Relaxed structures: I41/amd WB(001) on Cmc21 Cs2S3(010)

13 cells of WB(001) on 2 of Cs2S3(010), with [320] along [10-1]; the film is strained by +0.3% and −3.7% in the plane and +1.7% along its normal. The learned potential PET-MAD placed the film on the substrate, for up to three pairs of terminations. DFT then relaxed up to 6 Å on each side of the interface, with the rest of the substrate held and the rest of the film rigid, and the same atoms of each slab alone.

The interface (78 B, 32 Cs, 48 S and 78 W atoms), relaxed in r2SCAN+rVV10:
236
Lattice="7.6703 7.9851 0 -7.6703 7.9851 0 0 0 48" pbc="T T F"
Cs -0.004 0.148 6.596
Cs -0.004 8.133 6.596
Cs -3.835 5.561 6.786
Cs 3.835 5.561 6.786
S -2.164 2.641 7.528
S 2.157 2.639 7.516
S -2.164 10.627 7.528
S 2.157 10.625 7.516
S -3.841 9.459 7.939
S 3.83 9.459 7.939
S -0.008 5.481 8.868
S -0.008 13.466 8.868
S -5.984 6.635 9.306
S -1.699 6.634 9.313
S 1.686 6.635 9.306
S 5.971 6.634 9.313
Cs 0.005 1.77 10.091
Cs 0.005 9.755 10.091
Cs -3.837 11.877 10.422
Cs 3.834 11.877 10.422
Cs -3.835 7.94 11.915
Cs 3.835 7.94 11.915
Cs 0 5.717 12.287
Cs 0 13.702 12.287
S -1.674 2.646 13.002
S 1.674 2.646 13.002
S -1.674 10.631 13.002
S 1.674 10.631 13.002
S 0 1.493 13.453
S 0 9.478 13.453
S -3.835 5.485 14.374
S 3.835 5.485 14.374
S -5.509 6.638 14.824
S -2.161 6.638 14.824
S 2.161 6.638 14.824
S 5.509 6.638 14.824
Cs -3.835 9.71 15.539
Cs 3.835 9.71 15.539
Cs 0 3.948 15.912
Cs 0 11.933 15.912
Cs 0 7.94 17.391
Cs 0 15.926 17.391
Cs -3.835 5.717 17.763
Cs 3.835 5.717 17.763
S -2.161 2.646 18.478
S 2.161 2.646 18.478
S -2.161 10.631 18.478
S 2.161 10.631 18.478
S -3.835 9.478 18.929
S 3.835 9.478 18.929
S 0 5.485 19.85
S 0 13.47 19.85
S -5.996 6.638 20.301
S -1.674 6.638 20.301
S 1.674 6.638 20.301
S 5.996 6.638 20.301
Cs 0 1.725 21.016
Cs 0 9.71 21.016
Cs -3.835 11.933 21.388
Cs 3.835 11.933 21.388
Cs -3.867 7.857 22.92
Cs 3.845 7.881 23.015
Cs 0.008 13.755 23.295
Cs 0.017 5.758 23.354
S 1.769 2.562 23.929
S -1.686 10.562 23.945
S 1.705 10.61 23.932
S -1.617 2.601 23.978
S 0.066 1.426 24.362
S 0.031 9.463 24.413
S 3.882 5.509 25.573
S -5.268 6.601 25.922
S 5.525 6.71 25.895
S 2.193 6.609 26.004
S -3.643 5.339 26.227
Cs -3.625 9.532 26.673
Cs 3.814 9.656 26.659
Cs 0.062 12.113 26.732
Cs 0.225 3.794 26.785
S -2.266 6.152 27.578
B -0.151 1.485 29.893
B -3.694 3.913 29.868
B 2.215 5.148 29.895
B 5.166 5.771 29.91
B -4.293 7.03 29.916
B -1.308 7.643 29.91
B 1.624 8.241 29.901
B 4.575 8.844 29.941
B -4.862 10.071 29.941
B -1.911 10.694 29.899
B 1.041 11.308 29.944
B 0.449 14.368 29.907
B -0.721 4.536 29.957
W -2.51 5.794 30.101
W -1.916 2.705 30.393
W 1.043 3.31 30.402
W 0.45 6.388 30.38
W 3.393 6.999 30.354
W 6.343 7.614 30.361
W -6.046 8.237 30.38
W -3.09 8.851 30.407
W -0.139 9.462 30.384
W 2.801 10.077 30.394
W -3.682 11.922 30.384
W -0.735 12.538 30.397
W 2.218 13.15 30.383
W -0.146 1.464 32.222
W -3.666 3.952 32.209
W -0.755 4.563 32.23
W 2.219 5.167 32.221
W 5.164 5.779 32.23
W -4.252 6.988 32.219
W -1.339 7.592 32.218
W 1.631 8.22 32.224
W 4.578 8.831 32.23
W -4.862 10.071 32.236
W -1.915 10.689 32.225
W 1.036 11.306 32.235
W 0.446 14.373 32.222
B -1.914 2.699 32.905
B 1.025 3.325 32.904
B 0.445 6.384 32.915
B 3.397 7 32.921
B 6.349 7.614 32.92
B -6.031 8.221 32.91
B -3.091 8.844 32.916
B -0.148 9.446 32.901
B 2.816 10.082 32.899
B -3.684 11.916 32.917
B -0.735 12.532 32.917
B 2.219 13.146 32.911
B -2.504 5.772 32.95
B -0.44 3.011 33.966
B 2.51 3.625 33.972
B -3.975 5.464 33.981
B -1.03 6.08 33.987
B 1.922 6.694 33.975
B 4.873 7.309 33.984
B -7.516 7.92 33.975
B -4.567 8.532 33.973
B -1.615 9.147 33.967
B 1.333 9.764 33.966
B 4.283 10.383 33.962
B -2.209 12.222 33.975
B 0.744 12.837 33.974
W 1.328 1.782 34.683
W -2.208 4.226 34.694
W 0.743 4.848 34.687
W 3.691 5.462 34.686
W -5.747 6.693 34.686
W -2.799 7.315 34.695
W 0.155 7.924 34.684
W 3.099 8.543 34.685
W 6.054 9.155 34.687
W -3.386 10.378 34.689
W -0.436 10.989 34.684
W 2.514 11.606 34.683
W -1.026 14.064 34.686
W -0.437 3.008 36.498
W 2.513 3.622 36.498
W -3.978 5.465 36.498
W -1.028 6.079 36.498
W 1.923 6.693 36.498
W 4.873 7.308 36.498
W -7.518 7.922 36.498
W -4.568 8.536 36.498
W -1.618 9.15 36.498
W 1.333 9.765 36.498
W 4.283 10.379 36.498
W -2.208 12.221 36.498
W 0.743 12.836 36.498
B 1.332 1.781 37.202
B -2.208 4.238 37.202
B 0.742 4.853 37.202
B 3.692 5.467 37.202
B -5.748 6.695 37.202
B -2.798 7.309 37.202
B 0.152 7.924 37.202
B 3.102 8.538 37.202
B 6.052 9.152 37.202
B -3.388 10.381 37.202
B -0.438 10.995 37.202
B 2.512 11.609 37.202
B -1.028 14.066 37.202
B -1.914 2.703 38.288
B 1.036 3.317 38.288
B -2.504 5.774 38.288
B 0.446 6.389 38.288
B 3.396 7.003 38.288
B 6.346 7.617 38.288
B -6.044 8.231 38.288
B -3.094 8.846 38.288
B -0.144 9.46 38.288
B 2.806 10.074 38.288
B -3.684 11.917 38.288
B -0.734 12.531 38.288
B 2.216 13.145 38.288
W -0.143 1.474 38.944
W -3.683 3.931 38.944
W -0.733 4.545 38.944
W 2.217 5.159 38.944
W 5.167 5.773 38.944
W -4.273 7.002 38.944
W -1.323 7.616 38.944
W 1.627 8.23 38.944
W 4.577 8.844 38.944
W -4.863 10.073 38.944
W -1.913 10.687 38.944
W 1.037 11.301 38.944
W 0.447 14.373 38.944
W -1.913 2.703 40.789
W 1.037 3.317 40.789
W -2.503 5.774 40.789
W 0.447 6.389 40.789
W 3.397 7.003 40.789
W 6.347 7.617 40.789
W -6.043 8.231 40.789
W -3.093 8.846 40.789
W -0.143 9.46 40.789
W 2.807 10.074 40.789
W -3.683 11.917 40.789
W -0.733 12.531 40.789
W 2.217 13.145 40.789
B -0.144 1.475 41.287
B -3.684 3.932 41.287
B -0.734 4.546 41.287
B 2.216 5.16 41.287
B 5.166 5.774 41.287
B -4.274 7.003 41.287
B -1.324 7.617 41.287
B 1.626 8.231 41.287
B 4.576 8.845 41.287
B -4.864 10.074 41.287
B -1.914 10.688 41.287
B 1.036 11.302 41.287
B 0.446 14.374 41.287

The strained slab of I41/amd WB(001) alone (78 B and 78 W atoms), relaxed in r2SCAN+rVV10:
156
Lattice="7.6703 7.9851 0 -7.6703 7.9851 0 0 0 25.6" pbc="T T F"
B -0.126 1.449 7.121
B -3.666 3.906 7.121
B -0.716 4.52 7.121
B 2.234 5.135 7.121
B 5.184 5.749 7.121
B -4.256 6.977 7.121
B -1.306 7.591 7.121
B 1.644 8.206 7.121
B 4.594 8.82 7.121
B -4.847 10.048 7.121
B -1.896 10.663 7.121
B 1.054 11.277 7.121
B 0.464 14.348 7.121
W -1.896 2.678 7.585
W 1.054 3.292 7.585
W -2.486 5.749 7.585
W 0.464 6.363 7.585
W 3.414 6.977 7.585
W 6.364 7.592 7.585
W -6.027 8.206 7.585
W -3.076 8.82 7.585
W -0.126 9.434 7.585
W 2.824 10.048 7.585
W -3.666 11.891 7.585
W -0.716 12.505 7.585
W 2.234 13.12 7.585
W -0.126 1.449 9.43
W -3.666 3.906 9.43
W -0.716 4.52 9.43
W 2.234 5.135 9.43
W 5.184 5.749 9.43
W -4.256 6.977 9.43
W -1.306 7.592 9.43
W 1.644 8.206 9.43
W 4.594 8.82 9.43
W -4.846 10.049 9.43
W -1.896 10.663 9.43
W 1.054 11.277 9.43
W 0.464 14.348 9.43
B -1.896 2.678 10.121
B 1.054 3.292 10.121
B -2.486 5.749 10.121
B 0.464 6.363 10.121
B 3.414 6.977 10.121
B 6.364 7.592 10.121
B -6.027 8.206 10.121
B -3.076 8.82 10.121
B -0.126 9.434 10.121
B 2.824 10.049 10.121
B -3.666 11.891 10.121
B -0.716 12.505 10.121
B 2.234 13.12 10.121
B -0.421 2.985 11.179
B 2.529 3.599 11.179
B -3.962 5.442 11.179
B -1.011 6.056 11.179
B 1.939 6.67 11.179
B 4.889 7.284 11.179
B -7.502 7.899 11.179
B -4.552 8.513 11.179
B -1.601 9.127 11.179
B 1.349 9.741 11.179
B 4.299 10.356 11.179
B -2.191 12.198 11.179
B 0.759 12.813 11.179
W 1.349 1.756 11.889
W -2.191 4.213 11.889
W 0.759 4.827 11.889
W 3.709 5.442 11.889
W -5.732 6.67 11.889
W -2.781 7.284 11.889
W 0.169 7.899 11.889
W 3.119 8.513 11.889
W 6.069 9.127 11.889
W -3.371 10.356 11.889
W -0.421 10.97 11.889
W 2.529 11.584 11.889
W -1.011 14.041 11.889
W -0.421 2.985 13.702
W 2.529 3.599 13.702
W -3.961 5.441 13.702
W -1.011 6.056 13.702
W 1.939 6.67 13.702
W 4.889 7.284 13.702
W -7.501 7.898 13.702
W -4.551 8.513 13.702
W -1.601 9.127 13.702
W 1.349 9.741 13.702
W 4.299 10.355 13.702
W -2.191 12.198 13.702
W 0.759 12.812 13.702
B 1.348 1.758 14.406
B -2.192 4.215 14.406
B 0.758 4.829 14.406
B 3.708 5.443 14.406
B -5.732 6.672 14.406
B -2.782 7.286 14.406
B 0.168 7.9 14.406
B 3.118 8.514 14.406
B 6.069 9.129 14.406
B -3.372 10.357 14.406
B -0.422 10.971 14.406
B 2.528 11.586 14.406
B -1.012 14.043 14.406
B -1.898 2.68 15.492
B 1.052 3.294 15.492
B -2.488 5.751 15.492
B 0.462 6.365 15.492
B 3.412 6.979 15.492
B 6.362 7.594 15.492
B -6.028 8.208 15.492
B -3.078 8.822 15.492
B -0.128 9.436 15.492
B 2.822 10.051 15.492
B -3.668 11.893 15.492
B -0.718 12.508 15.492
B 2.232 13.122 15.492
W -0.127 1.45 16.148
W -3.667 3.907 16.148
W -0.717 4.521 16.148
W 2.233 5.136 16.148
W 5.184 5.75 16.148
W -4.257 6.978 16.148
W -1.307 7.593 16.148
W 1.643 8.207 16.148
W 4.594 8.821 16.148
W -4.847 10.05 16.148
W -1.897 10.664 16.148
W 1.053 11.278 16.148
W 0.463 14.349 16.148
W -1.897 2.68 17.993
W 1.054 3.294 17.993
W -2.487 5.751 17.993
W 0.464 6.365 17.993
W 3.414 6.979 17.993
W 6.364 7.594 17.993
W -6.027 8.208 17.993
W -3.077 8.822 17.993
W -0.126 9.436 17.993
W 2.824 10.051 17.993
W -3.667 11.893 17.993
W -0.717 12.508 17.993
W 2.234 13.122 17.993
B -0.128 1.451 18.491
B -3.668 3.908 18.491
B -0.718 4.522 18.491
B 2.232 5.137 18.491
B 5.183 5.751 18.491
B -4.258 6.979 18.491
B -1.308 7.594 18.491
B 1.642 8.208 18.491
B 4.593 8.822 18.491
B -4.848 10.051 18.491
B -1.898 10.665 18.491
B 1.052 11.279 18.491
B 0.462 14.35 18.491
